Relaxed point defects in NaLiAl3SbTe4 (Pm)

Each is one defect in a periodic cell, named by the atoms that it adds and removes. Nearby atoms may have rearranged, and its site needn't be the most stable one. Unless it was free, the lattice is the bulk crystal's, which may come from another functional.

One Te vacancy (Al24Li8Na8Sb8Te31, charge +2), relaxed in r2SCAN+rVV10:
79
Lattice="0.0167 8.5048 -7.148 0.0167 -8.5048 -7.148 -19.962 0 -0.058" pbc="T T T"
Te -16.937 0.077 -14.234
Al -16.619 -0.682 -11.846
Al -5.447 -2.133 -11.566
Li -9.359 0.028 -11.633
Al -13.241 2.128 -11.597
Al -5.363 2.128 -11.589
Al -13.128 -2.141 -11.511
Na -1.078 -0.14 -11.355
Te -18.461 -2.208 -10.903
Te -6.741 0.026 -10.775
Te -10.676 -2.152 -10.684
Te -10.803 2.126 -10.696
Te -2.934 2.123 -10.662
Sb -14.539 -4.237 -10.636
Te -3.048 -2.208 -10.609
Sb -14.458 -0.012 -10.573
Sb -14.455 4.27 -10.578
Al -10.666 -6.378 -8.072
Li -6.702 -4.25 -8.064
Al -10.671 -2.143 -8.07
Al -10.71 2.127 -8.084
Al -2.931 2.124 -8.065
Al -10.669 6.395 -8.075
Na -19.16 -6.384 -7.965
Al -2.957 -6.379 -8.037
Al -14.457 -4.256 -7.957
Al -2.963 -2.144 -8.023
Li -6.701 0.008 -8.046
Li -6.7 4.247 -8.042
Al -2.965 6.394 -8.024
Al -14.442 -0.022 -7.886
Al -14.443 4.274 -7.888
Na -19.044 -2.165 -7.775
Na -19.046 6.412 -7.791
Te -1.466 -0.013 -7.366
Te -1.468 4.263 -7.367
Te -1.479 -4.261 -7.285
Te -9.377 0.007 -7.252
Te -9.376 4.247 -7.253
Te -9.354 -4.259 -7.212
Te -16.94 -0.036 -7.183
Na -19.087 2.125 -7.198
Te -16.94 4.288 -7.18
Sb -13.144 -6.376 -7.099
Te -5.347 -6.38 -7.061
Te -16.953 -4.337 -7.079
Te -5.316 2.127 -7.063
Sb -13.136 -2.151 -7.041
Te -5.352 -2.124 -7.041
Sb -13.16 2.127 -7.047
Sb -13.132 6.398 -7.042
Te -5.352 6.381 -7.039
Al -16.638 -3.571 -4.698
Al -16.974 0.047 -4.585
Al -16.976 4.205 -4.582
Li -9.374 -4.281 -4.483
Li -9.393 0.045 -4.537
Li -9.392 4.21 -4.537
Al -13.145 -2.104 -4.362
Al -5.465 -2.118 -4.42
Al -13.237 2.129 -4.365
Al -5.422 2.125 -4.436
Na -1.041 0.021 -4.29
Na -1.038 4.232 -4.291
Na -1.1 -4.114 -4.209
Te -18.486 -2.044 -3.771
Te -18.452 2.125 -3.83
Te -6.757 -4.274 -3.62
Te -6.81 0.019 -3.647
Te -6.807 4.234 -3.646
Te -10.691 -2.099 -3.54
Te -3.067 -2.044 -3.464
Sb -14.557 -0.009 -3.483
Te -10.778 2.128 -3.533
Te -3.018 2.126 -3.479
Li -6.72 -0.002 -0.918
Al -14.47 0.002 -0.805
Te -9.371 0.006 -0.068
Te -1.502 0.005 -0.136

One Te vacancy (Al24Li8Na8Sb8Te31, charge -2), relaxed in r2SCAN+rVV10:
79
Lattice="0.0167 8.5048 -7.148 0.0167 -8.5048 -7.148 -19.962 0 -0.058" pbc="T T T"
Te -16.927 0.044 -14.033
Al -5.355 -2.128 -11.604
Li -9.422 0.002 -11.599
Al -5.311 2.127 -11.624
Al -13.334 -2.092 -11.462
Al -13.341 2.122 -11.453
Na -0.727 -0.09 -11.312
Al -17.378 0.354 -11.349
Te -18.451 -2.25 -10.921
Te -6.711 0.016 -10.816
Te -2.952 -2.145 -10.684
Te -2.881 2.125 -10.713
Sb -14.617 -4.251 -10.572
Te -10.81 -2.132 -10.645
Sb -14.697 0.007 -10.599
Te -10.818 2.125 -10.647
Sb -14.691 4.239 -10.601
Na -18.469 2.13 -8.873
Al -2.876 -6.374 -8.066
Li -6.711 -4.24 -8.069
Al -2.86 -2.12 -8.075
Li -6.699 0.012 -8.056
Al -2.828 2.126 -8.1
Li -6.698 4.242 -8.056
Al -2.859 6.374 -8.074
Na -18.819 -6.38 -7.969
Al -10.753 -6.377 -8.016
Al -10.757 -2.139 -8.027
Al -10.744 2.127 -8.029
Al -10.758 6.387 -8.029
Al -14.57 -4.266 -7.866
Na -18.825 -2.205 -7.872
Al -14.455 0 -7.948
Al -14.456 4.25 -7.949
Na -18.827 6.463 -7.878
Te -1.38 -0.001 -7.4
Te -1.377 4.253 -7.404
Te -1.454 -4.256 -7.289
Te -9.363 -4.255 -7.205
Te -16.929 0.047 -7.162
Te -9.367 -0.008 -7.224
Te -16.929 4.207 -7.157
Te -9.364 4.259 -7.224
Te -5.306 -6.379 -7.105
Te -5.287 -2.119 -7.091
Te -5.247 2.127 -7.094
Te -5.285 6.371 -7.09
Sb -13.195 -6.378 -7.003
Sb -13.199 -2.144 -7.005
Sb -13.173 2.127 -6.987
Sb -13.198 6.39 -7.002
Te -16.945 -4.299 -6.886
Al -17.053 0.027 -4.562
Al -17.055 4.227 -4.557
Li -9.438 -4.256 -4.451
Al -5.373 -2.122 -4.457
Li -9.45 -0.004 -4.48
Al -5.356 2.126 -4.458
Li -9.447 4.257 -4.481
Al -13.353 -2.16 -4.316
Na -0.835 -0.003 -4.288
Al -13.307 2.125 -4.303
Na -0.832 4.256 -4.289
Al -17.393 -4.602 -4.202
Na -0.743 -4.164 -4.166
Te -18.47 -1.999 -3.778
Te -18.476 2.126 -3.827
Te -6.727 -4.266 -3.668
Te -6.759 0.007 -3.678
Te -6.756 4.247 -3.681
Te -10.829 -2.124 -3.499
Te -2.97 -2.107 -3.534
Te -10.798 2.128 -3.488
Te -2.954 2.125 -3.527
Sb -14.636 -0.001 -3.42
Li -6.731 -0.014 -0.918
Al -14.584 0.01 -0.715
Te -9.387 0 -0.058
Te -1.481 0.011 -0.137

One Te vacancy (Al24Li8Na8Sb8Te31, charge +1, atomic moments summing to 0.4 μB), loosely relaxed in r2SCAN+rVV10:
79
Lattice="0.0167 8.5048 -7.148 0.0167 -8.5048 -7.148 -19.962 0 -0.058" pbc="T T T"
Te -16.928 0.084 -14.223
Al -16.618 -0.676 -11.84
Al -5.434 -2.137 -11.568
Li -9.379 0.015 -11.615
Al -5.368 2.127 -11.596
Al -13.284 2.18 -11.566
Al -13.13 -2.157 -11.524
Na -1.036 -0.141 -11.277
Te -18.465 -2.19 -10.892
Te -6.735 0.018 -10.77
Te -10.684 -2.169 -10.662
Te -10.821 2.112 -10.687
Te -2.935 2.136 -10.683
Sb -14.533 -4.25 -10.649
Te -3.036 -2.222 -10.612
Sb -14.444 -0.027 -10.579
Sb -14.623 4.236 -10.589
Al -10.692 -6.388 -8.054
Li -6.718 -4.238 -8.06
Al -10.737 2.114 -8.077
Al -2.908 2.128 -8.084
Al -10.669 6.382 -8.075
Na -19.178 -6.371 -8.001
Al -2.951 -6.383 -8.015
Al -14.527 -4.272 -7.975
Al -10.733 -2.166 -8.044
Al -2.952 -2.139 -8.02
Li -6.728 0.014 -8.028
Li -6.711 4.227 -8.029
Al -2.951 6.402 -8.03
Al -14.449 -0.043 -7.887
Al -14.444 4.268 -7.932
Na -18.994 6.45 -7.917
Na -18.985 -2.246 -7.761
Te -1.439 -0.007 -7.409
Te -1.448 4.27 -7.389
Te -9.364 -4.267 -7.205
Te -1.51 -4.256 -7.236
Te -16.952 -0.043 -7.193
Te -9.409 -0.015 -7.245
Te -9.384 4.225 -7.236
Te -16.933 4.325 -7.16
Sb -13.158 -6.358 -7.076
Te -5.359 -6.381 -7.07
Te -16.966 -4.435 -7.064
Te -5.287 2.119 -7.059
Na -19.038 2.153 -7.14
Sb -13.192 -2.185 -6.994
Te -5.348 -2.116 -7.04
Sb -13.181 2.119 -7.045
Sb -13.13 6.387 -7.049
Te -5.344 6.369 -7.044
Al -16.353 -2.931 -5.046
Al -16.992 -0.018 -4.571
Al -16.977 4.22 -4.571
Li -9.398 -4.295 -4.468
Li -9.404 0.035 -4.526
Li -9.399 4.194 -4.517
Al -5.455 -2.121 -4.415
Al -13.256 2.097 -4.367
Al -5.386 2.121 -4.428
Al -13.202 -2.2 -4.292
Na -0.989 -0.013 -4.321
Na -1.006 4.225 -4.313
Na -1.002 -4.116 -4.137
Te -18.452 2.143 -3.853
Te -18.568 -2.024 -3.839
Te -6.76 -4.276 -3.619
Te -6.797 0.022 -3.649
Te -6.791 4.225 -3.648
Te -10.698 -2.11 -3.534
Te -3.054 -2.061 -3.472
Sb -14.565 -0.031 -3.464
Te -10.792 2.113 -3.519
Te -2.985 2.104 -3.464
Li -6.733 -0.014 -0.914
Al -14.458 0.012 -0.792
Te -9.374 -0.001 -0.054
Te -1.51 0.002 -0.087

One Te vacancy (Al24Li8Na8Sb8Te31, charge -1, atomic moments summing to 0.4 μB), relaxed in r2SCAN+rVV10:
79
Lattice="0.0167 8.5048 -7.148 0.0167 -8.5048 -7.148 -19.962 0 -0.058" pbc="T T T"
Te -16.94 0.067 -14.078
Al -5.372 -2.134 -11.608
Li -9.402 -0.012 -11.604
Al -5.319 2.127 -11.632
Al -13.33 -2.11 -11.462
Al -17.183 0.41 -11.441
Al -13.258 2.124 -11.448
Na -0.845 -0.116 -11.346
Te -18.413 -2.1 -10.901
Te -6.71 0.015 -10.816
Te -2.972 -2.178 -10.679
Te -2.891 2.125 -10.711
Sb -14.628 -4.252 -10.561
Te -10.824 -2.129 -10.644
Sb -14.622 0.03 -10.568
Te -10.76 2.128 -10.637
Sb -14.622 4.221 -10.573
Na -18.49 2.128 -8.768
Al -2.889 -6.375 -8.085
Li -6.706 -4.236 -8.075
Al -2.869 -2.115 -8.077
Li -6.7 0.012 -8.058
Al -2.836 2.127 -8.099
Li -6.699 4.241 -8.058
Al -2.868 6.367 -8.077
Na -18.922 -6.379 -7.975
Al -10.734 -6.377 -8.022
Al -10.756 -2.137 -8.025
Al -10.737 2.126 -8.017
Al -10.759 6.388 -8.025
Al -14.549 -4.278 -7.862
Al -14.464 0 -7.906
Al -14.469 4.251 -7.91
Na -18.894 6.47 -7.856
Na -18.892 -2.211 -7.848
Te -1.366 0.002 -7.423
Te -1.363 4.251 -7.423
Te -1.455 -4.258 -7.303
Te -9.367 -4.249 -7.21
Te -9.377 -0.012 -7.215
Te -9.376 4.264 -7.217
Te -5.31 -6.379 -7.112
Te -5.289 -2.117 -7.092
Te -16.943 0.014 -7.141
Te -5.25 2.126 -7.098
Te -16.948 4.244 -7.138
Te -5.288 6.369 -7.09
Sb -13.175 -6.379 -6.995
Sb -13.203 -2.149 -6.997
Sb -13.177 2.128 -6.975
Sb -13.206 6.396 -6.996
Te -16.957 -4.321 -6.928
Li -9.416 -4.24 -4.457
Al -5.39 -2.115 -4.461
Al -17.067 -0.024 -4.538
Li -9.453 -0.004 -4.472
Al -5.361 2.126 -4.463
Al -17.068 4.277 -4.535
Li -9.45 4.257 -4.474
Al -17.202 -4.664 -4.292
Al -13.347 -2.143 -4.315
Na -0.847 -0.013 -4.308
Al -13.319 2.123 -4.296
Na -0.844 4.264 -4.308
Na -0.861 -4.138 -4.199
Te -18.431 -2.153 -3.758
Te -18.475 2.125 -3.82
Te -6.726 -4.266 -3.667
Te -6.771 0.013 -3.681
Te -6.768 4.242 -3.682
Te -10.841 -2.126 -3.496
Te -2.989 -2.078 -3.532
Te -10.818 2.129 -3.489
Te -2.953 2.126 -3.54
Sb -14.648 -0.004 -3.41
Li -6.724 -0.017 -0.926
Al -14.564 0.023 -0.713
Te -1.481 0.011 -0.155
Te -9.389 -0.004 -0.061

One Sb vacancy (Al24Li8Na8Sb7Te32, charge +3), relaxed in r2SCAN+rVV10:
79
Lattice="0.0167 8.5048 -7.148 0.0167 -8.5048 -7.148 -19.962 0 -0.058" pbc="T T T"
Al -17.055 -0.02 -11.633
Li -9.316 0.022 -11.595
Al -5.375 2.127 -11.556
Al -13.171 -2.115 -11.535
Al -5.379 -2.13 -11.548
Na -0.996 -0.015 -11.286
Te -18.443 -2.149 -10.907
Te -18.433 2.128 -10.918
Te -10.699 -2.155 -10.77
Te -6.743 0.002 -10.775
Al -13.321 2.127 -10.814
Sb -14.592 -4.209 -10.715
Te -10.785 2.128 -10.684
Te -2.994 -2.145 -10.599
Sb -14.604 -0.103 -10.587
Te -2.989 2.125 -10.607
Sb -14.604 4.359 -10.588
Al -10.026 -6.376 -8.396
Al -14.819 -3.688 -8.152
Al -10.633 -2.113 -8.181
Al -10.631 6.369 -8.184
Li -6.599 0.031 -8.066
Li -6.601 4.223 -8.063
Na -19.274 -6.382 -7.999
Al -2.951 -6.378 -7.992
Li -6.589 -4.215 -8.033
Al -2.924 -2.119 -8.01
Al -10.665 2.128 -8.035
Al -2.899 2.125 -8.018
Al -2.923 6.37 -8.009
Al -14.463 -0.016 -7.881
Al -14.465 4.273 -7.88
Na -19.077 -2.221 -7.775
Na -19.051 2.124 -7.832
Na -19.085 6.472 -7.785
Te -9.324 -0.013 -7.295
Te -1.436 -0.004 -7.313
Te -9.324 4.269 -7.294
Te -1.437 4.254 -7.309
Te -1.514 -4.251 -7.217
Te -9.341 -4.224 -7.207
Te -16.948 -0.055 -7.213
Te -16.951 4.311 -7.212
Te -16.958 -8.324 -7.094
Te -16.954 -4.443 -7.097
Sb -13.055 -2.148 -7.05
Sb -13.053 6.404 -7.051
Te -5.356 -6.381 -7.027
Te -5.32 -2.089 -7.014
Sb -13.145 2.128 -7
Te -5.286 2.128 -7.008
Te -5.319 6.341 -7.015
Al -17.073 -0.009 -4.63
Li -9.265 -0.019 -4.592
Al -17.073 4.264 -4.629
Li -9.265 4.277 -4.591
Al -17.072 -4.23 -4.488
Li -9.331 -4.273 -4.448
Al -13.188 -2.133 -4.386
Al -5.398 -2.121 -4.398
Al -5.372 2.129 -4.395
Na -1.022 0.002 -4.251
Al -13.266 2.128 -4.293
Na -1.018 4.252 -4.248
Na -1.013 -4.24 -4.141
Te -18.465 -2.1 -3.767
Te -18.436 2.126 -3.845
Te -10.718 2.129 -3.7
Te -6.762 -4.255 -3.621
Te -10.712 -2.096 -3.626
Sb -14.612 -0.038 -3.567
Te -6.758 0.014 -3.602
Te -6.758 4.244 -3.601
Te -3.012 -2.11 -3.449
Te -2.987 2.128 -3.435
Al -14.835 -0.557 -1.003
Li -6.606 -0.04 -0.887
Te -9.358 -0.023 -0.06
Te -1.534 0 -0.066

One Sb vacancy (Al24Li8Na8Sb7Te32, charge -3), relaxed in r2SCAN+rVV10:
79
Lattice="0.0167 8.5048 -7.148 0.0167 -8.5048 -7.148 -19.962 0 -0.058" pbc="T T T"
Te -16.352 0.024 -13.264
Li -9.526 -0.016 -11.72
Al -5.426 -2.093 -11.615
Al -5.427 2.146 -11.612
Al -13.348 -2.042 -11.545
Al -13.335 1.99 -11.542
Na -0.818 0.006 -11.302
Te -18.706 -2.315 -11.106
Te -18.713 2.309 -11.095
Al -14.744 -0.023 -10.981
Te -6.834 0.025 -10.86
Sb -14.599 -4.263 -10.683
Te -10.811 -2.165 -10.711
Te -3.025 -2.126 -10.695
Te -10.797 2.136 -10.709
Te -3.026 2.148 -10.692
Sb -14.599 4.213 -10.684
Al -14.796 -0.017 -8.347
Al -10.723 -6.359 -8.178
Al -10.726 6.324 -8.175
Li -6.744 -4.22 -8.09
Na -18.93 -2.149 -8.13
Al -10.833 -2.109 -8.105
Al -2.942 -2.114 -8.088
Li -6.782 0.02 -8.104
Al -10.828 2.075 -8.104
Na -18.935 2.183 -8.111
Al -2.945 2.157 -8.085
Li -6.745 4.268 -8.089
Al -2.897 -6.351 -8.047
Al -14.464 -4.252 -8.001
Al -14.461 4.214 -8.005
Al -2.892 6.392 -8.046
Te -9.391 -4.224 -7.312
Te -1.507 -4.211 -7.309
Te -9.407 -0.019 -7.275
Te -1.512 0.021 -7.349
Te -9.391 4.192 -7.307
Te -1.511 4.249 -7.297
Na -18.59 -6.614 -7.248
Na -18.564 6.651 -7.243
Te -5.338 -6.351 -7.101
Sb -13.088 -6.318 -7.083
Te -16.921 -4.158 -7.111
Te -5.36 -2.089 -7.098
Sb -13.314 -2.013 -7.146
Sb -13.311 1.976 -7.147
Te -5.365 2.136 -7.1
Te -16.918 4.185 -7.112
Sb -13.095 6.284 -7.084
Te -5.335 6.402 -7.101
Te -17.089 0.009 -7.011
Li -9.481 -4.274 -4.576
Li -9.485 -0.02 -4.554
Li -9.488 4.248 -4.573
Al -17.114 -4.248 -4.488
Al -5.428 -2.098 -4.465
Al -5.431 2.15 -4.466
Al -17.114 4.233 -4.489
Al -13.395 -2.119 -4.427
Al -17.049 -0.006 -4.415
Al -13.393 2.072 -4.428
Na -0.793 0.006 -4.229
Na -0.918 -4.136 -4.144
Na -0.926 4.149 -4.134
Te -6.817 -4.22 -3.694
Te -6.82 0.024 -3.692
Te -6.817 4.271 -3.697
Te -10.849 -2.152 -3.645
Te -10.847 2.114 -3.649
Te -18.417 -2.082 -3.513
Te -3.032 -2.063 -3.509
Te -18.418 2.071 -3.51
Te -3.037 2.075 -3.508
Sb -14.623 -0.022 -3.351
Li -6.752 0.023 -0.94
Al -14.404 -0.015 -0.638
Te -9.408 -0.018 -0.187
Te -1.481 0.022 -0.149

One Sb vacancy (Al24Li8Na8Sb7Te32, charge +1), relaxed in r2SCAN+rVV10:
79
Lattice="0.0167 8.5048 -7.148 0.0167 -8.5048 -7.148 -19.962 0 -0.058" pbc="T T T"
Al -16.925 0.017 -11.792
Li -9.391 0.012 -11.733
Al -5.417 -2.132 -11.575
Al -5.391 2.127 -11.592
Al -13.127 -2.117 -11.533
Na -0.988 -0.018 -11.326
Te -18.397 2.127 -11.101
Te -18.4 -2.071 -11.005
Te -6.792 0.011 -10.821
Sb -14.489 -4.269 -10.698
Te -6.76 -4.256 -10.735
Te -10.682 -2.093 -10.675
Te -10.716 2.132 -10.657
Te -3.016 -2.149 -10.633
Sb -14.581 -0.122 -10.571
Te -3.007 2.126 -10.613
Sb -14.58 4.377 -10.571
Al -13.267 2.128 -10.419
Al -11.384 -6.37 -8.166
Al -10.698 -2.11 -8.056
Li -6.682 0.006 -8.071
Li -6.68 4.247 -8.071
Al -10.698 6.368 -8.054
Al -2.877 -6.381 -8.049
Al -14.083 -4.653 -8.043
Li -6.831 -4.31 -7.973
Al -2.938 -2.138 -8.037
Na -19.027 2.129 -7.997
Al -10.62 2.131 -8.036
Al -2.932 2.125 -8.013
Al -2.941 6.388 -8.038
Na -18.877 -2.26 -7.869
Al -14.537 -0.181 -7.902
Al -14.543 4.43 -7.901
Na -18.885 6.508 -7.885
Na -18.89 -6.379 -7.655
Te -9.708 -8.32 -7.284
Te -9.7 -4.428 -7.285
Te -1.438 -4.244 -7.297
Te -1.461 -0.013 -7.336
Sb -13.201 2.127 -7.279
Te -1.463 4.265 -7.332
Te -16.584 -8.411 -7.221
Te -16.573 -4.352 -7.221
Te -9.351 -0.015 -7.167
Te -9.347 4.275 -7.166
Te -5.288 -6.377 -7.063
Sb -13.127 -2.295 -7.054
Te -5.358 -2.147 -7.055
Te -16.975 0.013 -7.103
Te -16.98 4.247 -7.093
Te -5.36 6.403 -7.056
Sb -13.129 6.54 -7.055
Te -5.336 2.126 -7.019
Al -16.939 -4.272 -4.647
Li -9.406 -4.256 -4.586
Al -13.299 2.128 -4.605
Al -17.012 0.011 -4.5
Al -17.013 4.244 -4.491
Al -13.144 -2.132 -4.384
Al -5.434 -2.115 -4.426
Li -9.392 0.03 -4.427
Al -5.407 2.126 -4.386
Li -9.391 4.225 -4.426
Na -0.956 -0.006 -4.253
Na -1.006 -4.237 -4.181
Na -0.952 4.262 -4.249
Te -18.417 -2.18 -3.87
Te -6.808 -4.26 -3.673
Te -18.427 2.125 -3.677
Te -6.781 0.008 -3.583
Te -10.911 2.127 -3.602
Te -10.7 -2.155 -3.525
Te -3.031 -2.104 -3.487
Sb -14.509 0.021 -3.55
Te -2.983 2.129 -3.494
Al -14.114 0.386 -0.893
Li -6.851 0.062 -0.822
Te -1.459 -0.015 -0.147

One Sb vacancy (Al24Li8Na8Sb7Te32, charge -1), relaxed in r2SCAN+rVV10:
79
Lattice="0.0167 8.5048 -7.148 0.0167 -8.5048 -7.148 -19.962 0 -0.058" pbc="T T T"
Al -13.481 2.417 -11.925
Al -16.852 0.069 -11.765
Li -9.488 0.035 -11.683
Al -5.417 -2.129 -11.597
Al -5.404 2.123 -11.62
Al -13.259 -2.168 -11.407
Na -0.925 0.02 -11.316
Te -18.359 -2.045 -11.029
Te -18.432 2.138 -11.001
Te -10.982 2.152 -10.876
Te -6.791 0.009 -10.836
Te -10.741 -2.159 -10.692
Te -3.002 -2.134 -10.665
Sb -14.464 0.13 -10.687
Te -3.007 2.149 -10.657
Sb -14.648 4.386 -10.56
Sb -14.429 -4.336 -10.26
Al -11.282 -6.839 -8.159
Al -10.813 2.027 -8.234
Al -2.885 -6.367 -8.069
Al -10.8 -2.276 -8.073
Al -2.952 -2.136 -8.061
Li -6.748 -0.014 -8.073
Al -2.923 2.134 -8.052
Li -6.695 4.232 -8.117
Al -2.896 6.384 -8.067
Li -6.991 -4.354 -7.984
Al -14.498 0 -7.972
Al -10.674 6.214 -8.01
Na -18.924 -2.07 -7.942
Na -18.881 2.234 -7.898
Al -14.448 4.338 -7.913
Na -18.62 6.631 -7.668
Na -18.77 -6.383 -7.643
Te -1.441 4.254 -7.357
Te -9.815 -4.603 -7.272
Te -1.449 -4.231 -7.321
Te -9.442 -0.094 -7.341
Te -1.486 -0.008 -7.334
Te -9.342 4.043 -7.31
Te -16.376 -8.262 -7.169
Al -14.229 -4.715 -7.208
Te -5.308 -6.389 -7.1
Te -16.818 -4.125 -7.064
Te -5.381 -2.185 -7.103
Sb -13.199 2.147 -7.097
Te -5.331 2.111 -7.068
Te -5.315 6.366 -7.085
Sb -13.226 -2.183 -7.032
Te -16.939 0.063 -7.045
Sb -13.096 6.404 -6.973
Te -16.842 4.295 -6.942
Li -9.495 -4.29 -4.576
Li -9.476 -0.066 -4.591
Al -17.071 -4.141 -4.498
Al -5.434 -2.122 -4.47
Li -9.457 4.184 -4.546
Al -13.262 -2.045 -4.36
Al -16.957 0.058 -4.425
Al -5.425 2.13 -4.432
Al -13.258 2.18 -4.439
Al -16.846 4.247 -4.316
Na -0.927 -4.225 -4.186
Na -0.914 0.022 -4.22
Na -0.872 4.274 -4.245
Te -6.821 -4.257 -3.72
Te -18.489 -2.031 -3.674
Te -6.812 -0.001 -3.683
Te -18.427 2.172 -3.657
Te -10.802 2.045 -3.585
Te -6.805 4.253 -3.64
Te -10.795 -2.177 -3.494
Te -3.025 -2.099 -3.524
Te -2.999 2.15 -3.524
Sb -14.5 0.081 -3.409
Li -6.777 -0.007 -0.922
Al -13.747 0.386 -0.78
Te -1.447 0.005 -0.174
Te -9.449 -0.09 -0.116

One Sb vacancy (Al24Li8Na8Sb7Te32, charge +2, atomic moments summing to 0.3 μB), relaxed in r2SCAN+rVV10:
79
Lattice="0.0167 8.5048 -7.148 0.0167 -8.5048 -7.148 -19.962 0 -0.058" pbc="T T T"
Al -17.016 -0.003 -11.669
Li -9.324 -0.018 -11.681
Al -5.383 -2.129 -11.57
Al -5.4 2.128 -11.579
Al -13.147 -2.138 -11.515
Na -0.954 0.01 -11.254
Te -18.423 -2.134 -10.932
Te -18.387 2.124 -10.872
Al -13.245 2.129 -10.876
Te -6.754 -0.002 -10.784
Sb -14.546 -4.258 -10.704
Te -10.691 -2.131 -10.711
Te -10.707 2.127 -10.698
Te -2.988 -2.133 -10.622
Sb -14.569 -0.092 -10.619
Te -3.005 2.129 -10.641
Sb -14.57 4.348 -10.619
Al -10.843 -6.378 -8.147
Al -14.605 -3.953 -8.093
Al -10.625 -2.134 -8.105
Li -6.634 0.023 -8.056
Al -2.913 2.126 -8.052
Li -6.633 4.237 -8.055
Al -10.624 6.388 -8.103
Na -19.179 -6.381 -7.983
Al -2.93 -6.379 -7.996
Li -6.703 -4.26 -8.032
Al -2.937 -2.14 -8.031
Al -10.643 2.128 -8.049
Al -2.939 6.395 -8.031
Al -14.474 -0.038 -7.921
Al -14.477 4.294 -7.92
Na -19.04 -2.211 -7.813
Na -19.043 6.464 -7.819
Na -19.03 2.127 -7.724
Te -1.451 -0.01 -7.35
Te -1.455 4.265 -7.351
Te -9.446 -4.317 -7.246
Te -1.497 -4.249 -7.216
Te -16.94 -0.056 -7.187
Te -9.334 -0.007 -7.237
Te -16.943 4.312 -7.184
Te -9.331 4.262 -7.236
Te -16.892 -8.365 -7.129
Te -16.893 -4.397 -7.129
Sb -13.149 2.129 -7.091
Te -5.343 -6.38 -7.049
Sb -13.064 -2.139 -7.035
Te -5.34 -2.125 -7.044
Te -5.289 2.13 -7.02
Sb -13.064 6.392 -7.036
Te -5.34 6.385 -7.044
Al -17.033 -0.011 -4.597
Al -17.032 4.262 -4.595
Al -17.034 -4.253 -4.521
Li -9.342 -4.233 -4.534
Li -9.315 0.002 -4.51
Li -9.314 4.251 -4.508
Al -13.165 -2.11 -4.364
Al -5.401 -2.123 -4.422
Al -13.203 2.125 -4.406
Al -5.365 2.128 -4.397
Na -1.01 -0.014 -4.291
Na -1.009 4.266 -4.291
Na -0.969 -4.262 -4.106
Te -18.444 2.125 -3.857
Te -18.438 -2.122 -3.786
Te -6.773 -4.249 -3.632
Te -10.709 -2.12 -3.561
Sb -14.569 0.008 -3.551
Te -6.745 0.008 -3.618
Te -10.751 2.126 -3.606
Te -6.745 4.247 -3.611
Te -3.005 -2.12 -3.475
Te -2.968 2.127 -3.443
Al -14.616 -0.291 -0.941
Li -6.722 0.01 -0.89
Te -1.513 -0.003 -0.069
Te -9.462 0.068 -0.097

One Sb vacancy (Al24Li8Na8Sb7Te32, charge -2, atomic moments summing to 0.4 μB), relaxed in r2SCAN+rVV10:
79
Lattice="0.0167 8.5048 -7.148 0.0167 -8.5048 -7.148 -19.962 0 -0.058" pbc="T T T"
Te -16.322 0.002 -13.184
Li -9.458 -0.012 -11.733
Al -5.418 -2.103 -11.614
Al -13.261 -1.994 -11.634
Al -13.262 1.965 -11.634
Al -5.417 2.143 -11.614
Na -0.846 0.005 -11.29
Te -18.687 -2.286 -11.091
Te -18.695 2.288 -11.09
Al -14.813 -0.016 -10.933
Te -6.818 0.02 -10.852
Sb -14.603 -4.161 -10.685
Te -10.801 -2.129 -10.709
Te -3.021 -2.132 -10.688
Te -10.802 2.103 -10.711
Te -3.021 2.148 -10.683
Sb -14.603 4.133 -10.686
Al -14.814 -0.012 -8.275
Al -10.692 -6.356 -8.198
Al -10.694 6.33 -8.199
Al -2.9 -6.35 -8.054
Li -6.727 -4.222 -8.095
Na -18.976 -2.186 -8.11
Al -10.835 -2.098 -8.091
Al -2.941 -2.117 -8.082
Li -6.76 0.018 -8.104
Al -10.835 2.073 -8.093
Al -2.94 2.149 -8.078
Na -18.978 2.198 -8.104
Li -6.727 4.26 -8.094
Al -2.9 6.384 -8.052
Al -14.481 -4.221 -8
Al -14.483 4.197 -8
Te -9.398 -4.214 -7.319
Te -1.505 -4.219 -7.3
Te -9.411 -0.012 -7.28
Te -1.506 0.014 -7.341
Te -9.399 4.189 -7.321
Te -1.506 4.251 -7.296
Na -18.677 -6.623 -7.226
Na -18.678 6.639 -7.224
Te -5.337 -6.354 -7.099
Sb -13.087 -6.317 -7.146
Te -16.927 -4.207 -7.112
Te -5.361 -2.095 -7.095
Sb -13.318 -2.007 -7.124
Sb -13.319 1.984 -7.127
Te -5.361 2.133 -7.097
Te -16.928 4.218 -7.111
Sb -13.089 6.293 -7.146
Te -5.338 6.395 -7.099
Te -17.119 0.004 -7.02
Li -9.463 -4.29 -4.583
Li -9.471 -0.012 -4.556
Li -9.464 4.267 -4.585
Al -17.129 -4.261 -4.489
Al -5.426 -2.104 -4.465
Al -5.427 2.142 -4.466
Al -17.13 4.253 -4.486
Al -13.392 -2.145 -4.402
Al -17.065 -0.005 -4.42
Al -13.39 2.119 -4.405
Na -0.812 0.004 -4.215
Na -0.926 -4.153 -4.14
Na -0.923 4.167 -4.132
Te -6.818 -4.228 -3.696
Te -10.844 -2.158 -3.663
Te -6.821 0.018 -3.691
Te -10.844 2.134 -3.662
Te -6.818 4.266 -3.696
Te -18.391 -2.09 -3.501
Te -3.03 -2.069 -3.51
Te -18.392 2.082 -3.499
Te -3.031 2.083 -3.512
Sb -14.636 -0.011 -3.363
Li -6.727 0.02 -0.946
Al -14.417 -0.011 -0.654
Te -9.401 -0.014 -0.197
Te -1.488 0.017 -0.146
